Relaxed crystal structures

AlVO4 (Cmm2), relaxed in r2SCAN:
{"group": "Cmm2", "cell": {"a": 6.484, "b": 6.052, "c": 2.875}, "sites": [["Al", "2a", 0, 0, 0], ["V", "2b", 0, 0.5, 0.6109], ["O", "4d", 0.3012, 0, -0.0021], ["O", "4e", 0, 0.2007, 0.4955]]}
